Relaxed surfaces of RuScZr7 (R3)

Miller indices refer to the conventional cell with roughly a = 8.7 Å, c = 9.2 Å. A slab's termination, or an adsorbate's site, needn't be the most stable one. Unless it was free, the lattice is the bulk crystal's, which may come from another functional.

A (10-11) slab (3 Ru, 3 Sc and 21 Zr atoms), relaxed in r2SCAN with the first 11 atoms held:
27
Lattice="5.8621 0 0 -0.5464 5.8366 0 0 0 31.2417" pbc="T T F"
Zr 2.695 5.025 12.13
Zr 5.177 3.645 13.306
Zr 2.176 2.39 13.764
Zr 4.752 0.686 14.354
Zr 1.314 5.322 14.966
Ru 3.653 4.011 15.562
Zr 0.241 2.729 16.217
Zr 3.147 1.615 16.805
Sc 5.163 5.669 17.399
Zr 2.149 4.425 17.936
Zr 4.63 3.045 19.111
Zr -0.178 4.33 7.663
Zr 2.707 3.141 8.137
Zr 5.329 1.383 8.539
Zr 2.374 0.174 9.145
Ru 4.207 4.625 9.801
Zr 0.83 3.297 10.421
Zr 3.713 2.174 10.999
Sc 0.384 0.433 11.582
Zr 1.641 1.799 19.575
Zr 4.173 0.086 20.218
Zr 0.7 4.765 20.775
Ru 3.105 3.405 21.349
Zr 5.56 2.104 22.044
Zr 2.555 0.897 22.629
Sc 4.691 4.946 23.158
Zr 1.723 3.76 23.515

A (10-11) slab (6 Ru, 6 Sc and 42 Zr atoms), relaxed in r2SCAN with the first 26 atoms held:
54
Lattice="5.8621 0 0 1.0929 11.6732 0 0 0 32.4171" pbc="T T F"
Zr 2.954 1.353 12.174
Zr 3.5 7.189 12.174
Sc 1.487 4.804 12.769
Sc 2.033 10.641 12.769
Zr 5.845 2.085 13.306
Zr 6.391 7.922 13.306
Zr 4.786 5.579 14.481
Zr 5.333 11.416 14.481
Zr 3.269 2.847 14.939
Zr 3.816 8.684 14.939
Zr 1.333 0.442 15.529
Zr 1.88 6.278 15.529
Zr 0.408 3.432 16.141
Zr 0.954 9.268 16.141
Ru 4.746 1.225 16.737
Ru 5.293 7.062 16.737
Zr 3.788 4.743 17.392
Zr 4.334 10.579 17.392
Zr 2.407 1.953 17.98
Zr 2.954 7.789 17.98
Sc 0.94 5.404 18.575
Sc 1.487 11.241 18.575
Zr 5.298 2.685 19.111
Zr 5.845 8.522 19.111
Zr 3.693 0.343 20.287
Zr 4.24 6.179 20.287
Zr 1.189 7.559 7.84
Zr 5.369 5.214 8.681
Zr 5.966 10.741 8.779
Zr 4.334 8.175 9.158
Zr 3.952 2.149 9.288
Zr 2.424 5.692 9.732
Zr 3.041 11.473 9.688
Zr 1.044 2.854 10.325
Zr 1.516 8.747 10.414
Ru 5.312 0.593 10.949
Ru 5.84 6.488 10.912
Zr 4.341 4.12 11.476
Zr 4.826 9.955 11.6
Zr 2.728 3.425 20.776
Zr 3.27 9.281 20.774
Zr 0.752 1.065 21.411
Zr 1.344 6.983 21.436
Zr 5.768 4.147 21.974
Zr 6.3 9.868 22.144
Ru 4.674 7.598 22.431
Ru 4.187 1.872 22.571
Zr 3.717 11.253 23.123
Zr 3.157 5.364 23.23
Zr 1.741 2.651 23.825
Zr 2.633 8.462 23.789
Sc 6.03 6.187 24.264
Sc 5.627 0.228 24.353
Zr 4.683 3.275 24.722

A (10-10) slab (5 Ru, 5 Sc and 35 Zr atoms), relaxed in r2SCAN with the first 9 atoms held:
45
Lattice="8.6681 0 0 0 9.1583 0 0 0 25.5053" pbc="T T F"
Zr 1.391 5.192 12.505
Zr 7.429 6.996 12.52
Zr 6.946 0.89 12.645
Ru 4.334 0.044 12.722
Zr 4.334 2.88 12.722
Sc 4.334 6.304 12.722
Zr 1.66 8.245 12.784
Zr 1.283 2.139 12.877
Zr 7.295 3.943 13.001
Sc 4.463 0.521 7.641
Zr 6.928 4.009 7.645
Zr 1.559 8.469 7.739
Zr 1.863 2.256 7.757
Zr 7.605 1.002 7.918
Zr 4.391 5.976 7.91
Ru 4.42 3.287 8.012
Zr 1.276 5.227 7.97
Zr 7.41 7.076 8.059
Zr 5.77 2.207 10.033
Sc 0.045 3.173 10.142
Zr 3.094 4.024 10.115
Ru 0.037 6.11 10.222
Zr 2.616 7.02 10.152
Zr 5.637 8.266 10.24
Zr 6.064 5.233 10.269
Zr 0.064 8.977 10.319
Zr 2.967 0.918 10.415
Sc 8.629 0.236 15.114
Zr 5.749 8.226 15.066
Zr 3.059 0.896 15.157
Ru 8.637 3.107 15.228
Zr 2.585 3.924 15.177
Zr 6.022 2.12 15.321
Zr 8.609 6.021 15.291
Zr 5.596 5.137 15.374
Zr 2.886 6.978 15.406
Zr 1.246 2.051 17.39
Ru 4.244 6.04 17.423
Zr 7.441 3.936 17.454
Zr 1.091 8.171 17.572
Zr 4.213 8.71 17.65
Zr 7.115 0.668 17.721
Sc 4.258 3.226 17.653
Zr 1.677 5.179 17.744
Zr 6.802 6.897 17.734

A (2-1-13) slab (5 Ru, 5 Sc and 35 Zr atoms), relaxed in r2SCAN with the first 9 atoms held:
45
Lattice="5.8621 0 0 -0.5464 13.5771 0 0 0 25.4558" pbc="T T F"
Zr 3.788 4.624 12.492
Sc 0.94 5.978 12.538
Zr 5.298 13.328 12.647
Zr 1.333 9.102 12.709
Ru 4.746 10.541 12.664
Zr 2.407 11.981 12.686
Zr 3.269 1.543 12.842
Zr 4.24 7.843 12.763
Zr 0.408 2.874 12.964
Zr 0.513 2.67 7.682
Zr 1.557 12.445 7.667
Zr 3.454 1.577 7.809
Zr 4.286 7.963 7.778
Sc 1.406 9.286 7.794
Zr 4.563 11.073 7.75
Ru 5.683 0.1 8.023
Zr 3.854 4.616 7.98
Zr 0.914 5.988 8.037
Zr 3.578 12.939 10.036
Sc 1.423 0.771 10.1
Zr 1.925 3.801 10.142
Zr 2.929 6.735 10.135
Ru 5.315 5.274 10.177
Zr 0.009 8.023 10.215
Zr 4.801 2.572 10.267
Zr 3.289 9.832 10.305
Zr 0.409 11.25 10.305
Zr 3.248 9.892 15.135
Sc 0.39 11.251 15.059
Ru 4.752 2.227 15.163
Zr 5.282 4.965 15.183
Zr 3.697 13.106 15.175
Zr 1.327 0.745 15.344
Zr 2.357 3.67 15.289
Zr 2.756 6.762 15.283
Zr 0.025 8.166 15.357
Zr 3.39 1.488 17.376
Ru 4.322 7.451 17.352
Sc 0.378 2.916 17.513
Zr 2.258 11.874 17.507
Zr 0.758 6.028 17.585
Zr 3.653 4.918 17.726
Zr 2.032 8.745 17.712
Zr 4.914 10.061 17.679
Zr 5.206 13.048 17.741

A (12-32) slab (5 Ru, 5 Sc and 35 Zr atoms), relaxed in r2SCAN with the first 16 atoms held:
45
Lattice="7.8945 0 0 -0.8115 10.4327 0 0 0 26.5961" pbc="T T F"
Zr 0.177 2.507 11.171
Zr 2.991 0.988 11.481
Ru 5.426 9.677 11.861
Zr 0.873 7.914 12.324
Zr 3.707 6.47 12.555
Zr 7.18 5.075 12.779
Zr 5.53 1.721 13.059
Zr 2.234 3.68 13.162
Sc 0.585 0.267 13.387
Zr 3.313 9.339 13.583
Zr 6.127 7.82 13.893
Ru 1.478 6.076 14.272
Zr 4.82 4.313 14.736
Zr 7.654 2.869 14.967
Zr 3.232 1.474 15.191
Zr 0.771 8.553 15.471
Zr 1.619 4.505 7.66
Zr 4.429 3.131 7.818
Zr 0.111 1.747 8.096
Zr 5.471 9.077 8.347
Zr 3.113 0.308 8.369
Sc 0.718 7.524 8.643
Zr 4.005 6.096 8.776
Zr 6.817 4.452 9.082
Ru 2.308 2.763 9.467
Zr 5.623 1.189 9.866
Zr -0.238 10.05 10.154
Zr 3.231 8.725 10.383
Zr 1.559 5.411 10.614
Zr 6.185 7.263 10.679
Sc 4.479 3.908 10.957
Zr 6.14 0.01 15.563
Sc 3.752 7.044 15.794
Zr 7.185 5.732 16.009
Zr 2.171 4.228 16.329
Ru 5.445 2.534 16.735
Zr 0.883 0.756 17.03
Zr 2.897 9.684 17.405
Zr 6.386 8.341 17.509
Zr 4.711 4.995 17.83
Zr 1.406 6.854 17.905
Sc -0.205 3.606 18.182
Zr 3.337 2.147 18.316
Zr 6.225 0.778 18.557
Ru 0.623 9.246 18.577

A (01-12) slab (3 Ru, 3 Sc and 21 Zr atoms), relaxed in r2SCAN with the first 9 atoms held:
27
Lattice="5.8621 0 0 0 8.6681 0 0 0 26.025" pbc="T T F"
Zr 2.723 4.334 11.409
Zr 5.723 5.573 11.91
Zr 3.242 7.385 11.961
Sc 0.394 0 12.396
Zr 3.693 1.722 13.148
Zr 0.787 2.943 13.458
Ru 4.2 4.334 13.83
Zr 1.861 5.707 14.266
Zr 4.752 7.008 14.616
Zr 3.337 8.618 7.814
Zr 0.49 1.214 8.116
Zr 3.642 2.89 8.224
Sc 0.928 4.343 8.428
Zr 4.228 5.953 9.268
Zr 1.32 7.207 9.585
Ru 4.763 0.011 9.993
Zr 2.35 1.368 10.435
Zr 5.283 2.742 10.659
Zr 2.142 8.634 15.255
Zr 5.274 1.304 15.726
Zr 2.724 3.073 15.894
Sc 5.677 4.325 16.345
Zr 3.108 6.13 17.083
Zr 0.118 7.385 17.337
Ru 3.663 0.097 17.449
Zr 1.351 1.373 18.02
Zr 4.174 2.489 18.367

A (21-31) slab (4 Ru, 4 Sc and 28 Zr atoms), relaxed in r2SCAN with the first 16 atoms held:
36
Lattice="5.8621 0 0 -1.6393 12.5029 0 0 0 25.3667" pbc="T T F"
Zr 0.408 2.922 10.618
Sc -0.153 11.784 10.594
Zr 0.787 8.632 10.912
Zr 2.407 5.178 11.31
Zr 3.269 2.023 11.607
Zr 2.695 10.931 11.647
Zr 3.693 7.917 11.95
Ru 4.746 4.293 12.446
Zr -0.018 0.788 12.92
Sc 0.394 6.615 13.304
Zr -0.685 10.255 13.328
Zr 1.333 3.462 13.622
Zr 2.954 0.009 14.02
Zr 2.176 9.356 14.317
Zr 3.242 5.762 14.357
Zr 4.24 2.748 14.66
Zr -1.133 11.066 7.714
Sc 0.944 4.51 8.009
Zr -0.242 8.046 8.013
Zr 1.92 1.267 8.449
Zr 1.74 10.368 8.593
Zr 3.787 3.552 8.976
Zr 2.57 7.181 8.989
Zr 4.853 0.619 9.238
Ru 4.202 9.462 9.769
Zr -0.537 5.976 10.152
Ru 3.692 11.667 15.141
Zr 4.743 8.108 15.56
Sc 1.165 1.49 15.989
Zr -0.123 5.028 15.994
Zr 0.413 10.836 16.37
Zr 1.781 7.381 16.635
Zr 4.033 0.629 16.875
Zr 2.831 4.279 16.946
Zr 3.277 10.077 17.196
Ru 4.017 6.429 17.368

A (0001) slab (4 Ru, 4 Sc and 28 Zr atoms), relaxed in r2SCAN with the first 18 atoms held:
36
Lattice="8.6681 0 0 4.3341 7.5068 0 0 0 25.9623" pbc="T T F"
Zr 7.295 2.781 10.553
Zr 11.28 4.927 10.553
Zr 7.429 7.305 10.553
Sc 0 0 11.245
Ru 8.668 5.005 11.399
Zr 4.334 2.502 11.616
Zr 9.951 2.658 12.357
Zr 5.994 5.067 12.357
Zr 10.059 7.289 12.357
Zr 2.961 0.279 13.606
Zr 6.946 2.425 13.606
Zr 3.095 4.803 13.606
Sc 8.668 5.005 14.298
Ru 4.334 2.502 14.452
Zr 0 0 14.668
Zr 5.617 0.155 15.41
Zr 1.66 2.564 15.41
Zr 5.725 4.787 15.41
Zr 7.542 2.172 7.6
Zr 11.684 5.446 7.6
Zr 6.778 7.396 7.6
Sc 4.334 2.502 8.478
Ru 0 0 8.606
Zr 8.668 5.005 8.695
Zr 5.941 0.085 9.249
Zr 1.437 2.319 9.249
Zr 5.624 5.103 9.249
Zr 7.364 2.379 16.694
Zr 11.594 5.188 16.694
Zr 7.046 7.447 16.694
Ru 0 0 17.316
Sc 4.334 2.502 17.261
Zr 8.668 5.005 17.29
Zr 6.186 0.008 18.342
Zr 1.248 2.145 18.342
Zr 5.568 5.353 18.342

A (22-43) slab (6 Ru, 6 Sc and 42 Zr atoms), relaxed in r2SCAN with the first 27 atoms held:
54
Lattice="7.8945 0 0 3.1357 14.2395 0 0 0 25.477" pbc="T T F"
Zr 1.582 3.003 10.742
Zr 0.177 0.14 10.782
Sc 4.532 1.515 10.82
Zr 6.127 12.83 10.83
Ru 9.373 11.047 10.909
Zr 3.232 6.357 11.034
Zr 7.654 7.769 11.05
Zr 4.82 9.232 11.067
Zr 6.181 4.917 11.175
Zr 7.26 10.422 12.549
Zr 8.665 13.285 12.51
Zr 2.18 8.873 12.597
Sc 3.72 11.797 12.587
Ru 5.426 7.09 12.676
Zr 7.18 2.399 12.801
Zr 3.707 3.812 12.817
Zr 8.767 5.274 12.834
Zr 2.234 0.959 12.943
Zr 3.313 6.465 14.316
Zr 4.718 9.328 14.277
Ru 1.478 3.132 14.443
Zr 6.127 4.915 14.364
Sc 7.668 7.839 14.354
Zr 4.82 1.317 14.601
Zr 6.368 12.681 14.568
Zr 10.79 14.094 14.584
Zr 9.317 11.241 14.71
Zr 0.171 0.038 7.631
Zr 4.453 1.401 7.605
Zr 1.666 2.759 7.653
Zr 6.165 12.866 7.723
Zr 6.835 2.417 9.084
Zr 4.063 4.092 9.082
Zr 5.482 7.091 9.111
Ru 2.32 0.731 9.193
Sc 8.563 5.464 9.192
Zr 8.809 13.329 9.237
Zr 3.738 11.688 9.284
Zr 7.218 10.414 9.383
Zr 2.275 8.796 9.453
Zr 8.681 5.366 15.947
Zr 2.179 0.948 16.149
Zr 7.18 2.495 16.088
Sc 3.74 3.801 16.096
Zr 2.44 8.772 16.239
Ru 8.587 13.396 16.238
Zr 4.044 11.634 16.274
Zr 5.359 7.226 16.406
Zr 6.862 10.1 16.368
Ru 4.578 9.452 17.457
Zr 4.808 1.238 17.693
Zr 9.37 11.366 17.81
Zr 6.482 12.739 17.781
Sc 10.826 14.169 17.884

A (11-23) slab (5 Ru, 5 Sc and 35 Zr atoms), relaxed in r2SCAN with the first 18 atoms held:
45
Lattice="5.8621 0 0 0.5464 13.5771 0 0 0 27.3017" pbc="T T F"
Zr 5.298 0.094 11.341
Zr 3.788 9.521 11.403
Zr 1.333 4.836 11.558
Sc 0.94 10.624 12.188
Ru 4.746 6.061 12.314
Zr 2.723 1.482 12.492
Zr 2.407 7.25 13.127
Zr 5.723 2.524 13.328
Zr 4.24 12.057 13.405
Zr 5.298 8.395 13.836
Zr 3.242 4.245 13.898
Zr 1.333 13.137 14.053
Sc 0.394 5.348 14.684
Ru 4.2 0.785 14.81
Zr 2.723 9.783 14.987
Zr 1.861 1.974 15.623
Zr 5.723 10.825 15.824
Zr 3.693 6.781 15.901
Zr 3.908 11.965 7.805
Zr 2.853 4.261 8.446
Zr 4.905 9.006 8.499
Zr 1 12.968 8.452
Zr 5.866 5.416 8.961
Zr 2.02 10.019 9.02
Zr 3.657 1.205 9.104
Sc 0.867 2.369 9.726
Ru 5.292 11.292 9.891
Zr 3.264 6.787 9.974
Zr 2.856 12.55 10.695
Zr 0.4 7.819 10.854
Zr 4.243 3.777 10.953
Zr 4.755 3.117 16.373
Zr 3.302 12.589 16.397
Zr 0.84 7.838 16.657
Sc 5.731 0.047 17.201
Ru 4.183 9.127 17.332
Zr 2.175 4.472 17.441
Zr 1.759 10.401 18.128
Zr 3.15 1.46 18.315
Zr 5.162 5.588 18.259
Zr 4.702 11.414 18.703
Zr 2.726 7.327 18.802
Zr 0.172 2.679 19.065
Ru 3.767 3.723 19.337
Sc 5.617 8.51 19.553

A (3-1-21) slab (4 Ru, 4 Sc and 28 Zr atoms), relaxed in r2SCAN with the first 14 atoms held:
36
Lattice="5.8621 0 0 1.6393 12.5029 0 0 0 26.0029" pbc="T T F"
Zr 4.334 0.682 11.147
Ru 5.839 3.04 11.644
Zr 5.879 7.944 11.667
Zr 1.622 10.564 11.714
Zr 1.5 5.271 12.141
Sc 1.487 0.719 12.502
Zr 2.973 8.076 12.92
Zr 3.5 3.107 13.082
Zr 4.909 10.48 13.515
Zr 4.881 5.851 13.858
Zr 4.786 0.61 14.378
Zr 0.529 3.23 14.424
Ru 6.386 8.209 14.354
Zr 2.047 10.44 14.851
Zr 3.263 10.246 7.62
Zr 5.613 12.48 8.231
Zr 5.569 8.093 8.53
Zr 5.307 2.953 9.099
Ru 7.027 10.4 9.104
Zr 1.502 5.483 9.191
Zr 1.025 0.195 9.424
Sc 2.649 8.134 9.797
Zr 2.425 2.901 10.274
Zr 4.53 10.467 10.313
Zr 4.341 5.461 10.695
Sc 2.047 5.752 15.322
Zr 1.884 0.758 15.748
Zr 3.974 8.281 15.768
Zr 3.772 3.094 16.224
Zr 5.38 10.999 16.583
Ru 5.25 0.857 16.934
Zr 4.802 5.681 16.889
Zr 6.872 8.235 16.914
Zr 0.856 3.118 17.53
Sc 2.41 11.169 17.865
Zr 3.206 0.988 18.413
